Relaxed structures from a DFT study of F at the Σ5 (310)[001] symmetric tilt grain boundary in bcc W

They can include metastable forms and reference structures, such as a clean host or a free molecule. Learned potentials proposed many of the starting structures, and made any amorphous part.

A slab (FW129), relaxed in r2SCAN with the first 15 atoms held:
130
Lattice="7.9225 5.0106 0 -7.9225 5.0106 0 0 0 37.97" pbc="T T F"
W -0.352 1.51 18.25
W -5.105 6.521 18.25
W -1.937 6.521 18.25
W 1.232 6.521 18.25
W 4.401 6.521 18.25
W -6.332 4.482 19.484
W -3.163 4.482 19.484
W 0.006 4.482 19.484
W 3.174 4.482 19.484
W 6.343 4.482 19.484
W 0.369 1.511 20.71
W -4.384 6.522 20.71
W -1.216 6.522 20.71
W 1.953 6.522 20.71
W 5.122 6.522 20.71
W -6.626 5.442 6.496
W -3.457 5.442 6.496
W -0.288 5.442 6.496
W 2.881 5.442 6.496
W 6.05 5.442 6.496
W -5.044 3.558 7.309
W -1.875 3.558 7.308
W 1.294 3.558 7.308
W 4.463 3.558 7.308
W -0.291 8.568 7.308
W -0.289 1.517 8.281
W -5.042 6.527 8.281
W -1.873 6.527 8.281
W 1.296 6.527 8.281
W 4.465 6.527 8.281
W -6.625 4.505 9.321
W -3.456 4.505 9.32
W -0.287 4.505 9.32
W 2.882 4.505 9.32
W 6.051 4.505 9.32
W -1.872 2.496 10.307
W 1.297 2.496 10.307
W -3.456 7.507 10.307
W -0.287 7.507 10.307
W 2.882 7.507 10.307
W -0.291 0.502 11.31
W -5.044 5.513 11.31
W -1.875 5.513 11.31
W 1.294 5.513 11.31
W 4.463 5.513 11.31
W -3.463 3.513 12.31
W -0.294 3.513 12.31
W 2.875 3.513 12.31
W -1.878 8.524 12.31
W 1.291 8.524 12.31
W -1.872 1.507 13.316
W 1.296 1.507 13.316
W -3.457 6.518 13.316
W -0.288 6.518 13.316
W 2.881 6.518 13.316
W -5.041 4.516 14.317
W -1.872 4.516 14.317
W 1.297 4.516 14.317
W 4.466 4.516 14.317
W -0.287 9.527 14.317
W -3.461 2.518 15.304
W -0.292 2.518 15.304
W 2.877 2.518 15.304
W -1.876 7.529 15.304
W 1.293 7.529 15.304
W -6.628 5.505 16.316
W -3.459 5.505 16.316
W -0.291 5.505 16.316
W 2.878 5.505 16.317
W 6.047 5.505 16.316
W -5.039 3.518 17.336
W -1.87 3.518 17.336
W 1.299 3.518 17.337
W 4.468 3.518 17.337
W -0.286 8.528 17.336
W -4.455 3.521 21.631
W -1.287 3.52 21.63
W 1.884 3.52 21.633
W 5.052 3.519 21.629
W 0.298 8.531 21.634
W -6.036 5.507 22.649
W 0.302 5.506 22.648
W 6.641 5.507 22.649
W -2.867 5.509 22.652
W 3.472 5.507 22.65
W -2.865 2.517 23.66
W 0.301 2.518 23.659
W 3.47 2.517 23.66
W -1.28 7.527 23.661
W 1.889 7.529 23.658
W -4.453 4.512 24.646
W -1.285 4.512 24.644
W 5.054 4.514 24.649
W 1.883 4.518 24.651
W 0.301 9.529 24.654
W -1.287 1.506 25.648
W 1.882 1.509 25.644
W 0.302 6.52 25.645
W 3.473 6.518 25.648
W -2.869 6.518 25.659
W -2.864 3.514 26.658
W 0.306 3.511 26.656
W 3.479 3.506 26.651
W -1.286 8.517 26.654
W 1.889 8.522 26.656
W -4.45 5.508 27.628
W -1.283 5.513 27.628
W 0.296 0.482 27.663
W 1.901 5.499 27.658
W 5.059 5.492 27.663
W -1.288 2.5 28.633
W 1.885 2.488 28.637
W 0.306 7.506 28.642
W 3.478 7.518 28.634
W -2.87 7.522 28.69
W -6.042 4.526 29.698
W -2.869 4.536 29.704
W 0.31 4.524 29.687
W 3.472 4.51 29.675
W 6.639 4.499 29.696
W 0.254 1.55 30.623
W -4.559 6.578 30.557
W -1.167 6.566 30.558
W 1.922 6.564 30.637
W 5.048 6.565 30.627
W -4.397 3.428 31.466
W -1.321 3.411 31.468
W 1.829 3.494 31.459
W 0.328 8.486 31.589
F 0.179 8.871 33.418

A slab (FW130), relaxed in r2SCAN with the first 15 atoms held:
131
Lattice="7.9225 5.0106 0 -7.9225 5.0106 0 0 0 37.97" pbc="T T F"
W -0.352 1.51 18.25
W -5.105 6.521 18.25
W -1.937 6.521 18.25
W 1.232 6.521 18.25
W 4.401 6.521 18.25
W -6.332 4.482 19.484
W -3.163 4.482 19.484
W 0.006 4.482 19.484
W 3.174 4.482 19.484
W 6.343 4.482 19.484
W 0.369 1.511 20.71
W -4.384 6.522 20.71
W -1.216 6.522 20.71
W 1.953 6.522 20.71
W 5.122 6.522 20.71
F -5.043 5.8 4.938
W -6.534 5.463 6.427
W -3.546 5.461 6.428
W -0.308 5.429 6.493
W 2.882 5.438 6.509
W 6.073 5.429 6.493
W -1.893 3.569 7.306
W 1.289 3.56 7.309
W 4.47 3.561 7.309
W -0.269 8.579 7.306
W -5.042 3.526 7.378
W -0.275 1.514 8.265
W -5.042 6.531 8.308
W -1.886 6.525 8.266
W 1.28 6.514 8.278
W 4.482 6.514 8.278
W -6.63 4.51 9.317
W -3.45 4.509 9.318
W -0.291 4.501 9.316
W 2.883 4.501 9.325
W 6.057 4.501 9.316
W -1.868 2.497 10.308
W 1.293 2.498 10.312
W -3.45 7.509 10.312
W -0.288 7.507 10.308
W 2.883 7.506 10.312
W -0.292 0.504 11.307
W -5.043 5.515 11.314
W -1.872 5.516 11.307
W 1.295 5.515 11.307
W 4.464 5.515 11.307
W -3.462 3.514 12.308
W -0.295 3.514 12.311
W 2.876 3.516 12.312
W -1.875 8.525 12.311
W 1.292 8.525 12.307
W -1.871 1.508 13.316
W 1.297 1.508 13.317
W -3.456 6.518 13.316
W -0.287 6.518 13.316
W 2.882 6.518 13.318
W -5.04 4.517 14.318
W -1.872 4.518 14.317
W 1.297 4.517 14.316
W 4.468 4.517 14.316
W -0.285 9.528 14.317
W -3.461 2.519 15.304
W -0.291 2.519 15.304
W 2.878 2.519 15.304
W -1.876 7.53 15.304
W 1.294 7.529 15.304
W -6.628 5.506 16.316
W -3.459 5.505 16.316
W -0.29 5.506 16.317
W 2.879 5.506 16.317
W 6.048 5.506 16.316
W -5.038 3.518 17.337
W -1.869 3.518 17.337
W 1.3 3.518 17.337
W 4.468 3.518 17.337
W -0.285 8.529 17.337
W -4.456 3.519 21.632
W -1.287 3.519 21.632
W 1.882 3.519 21.632
W 5.051 3.519 21.631
W 0.298 8.53 21.632
W -6.036 5.506 22.65
W 6.64 5.506 22.65
W -2.867 5.506 22.65
W 0.302 5.506 22.65
W 3.471 5.506 22.65
W -2.866 2.517 23.659
W 0.303 2.517 23.659
W 3.472 2.517 23.659
W -1.282 7.528 23.659
W 1.887 7.528 23.659
W -4.454 4.514 24.651
W -1.285 4.514 24.651
W 1.884 4.514 24.651
W 5.053 4.514 24.651
W 0.3 9.524 24.651
W -1.286 1.506 25.648
W 1.883 1.506 25.648
W -2.87 6.517 25.648
W 0.299 6.517 25.648
W 3.468 6.517 25.648
W -2.867 3.508 26.656
W 0.302 3.508 26.656
W 3.471 3.508 26.656
W -1.282 8.518 26.657
W 1.887 8.519 26.656
W 0.303 0.491 27.659
W -4.451 5.502 27.659
W -1.282 5.502 27.659
W 1.887 5.502 27.659
W 5.056 5.502 27.659
W -1.283 2.498 28.642
W 1.886 2.498 28.642
W -2.867 7.509 28.642
W 0.302 7.509 28.642
W 3.471 7.509 28.642
W -6.04 4.521 29.683
W -2.871 4.521 29.683
W 0.298 4.521 29.683
W 3.467 4.521 29.683
W 6.636 4.521 29.683
W 0.297 1.551 30.658
W -4.456 6.562 30.658
W -1.287 6.562 30.658
W 1.882 6.562 30.658
W 5.051 6.562 30.658
W -4.452 3.436 31.468
W -1.283 3.436 31.468
W 1.886 3.436 31.468
W 5.055 3.436 31.468
W 0.302 8.447 31.468
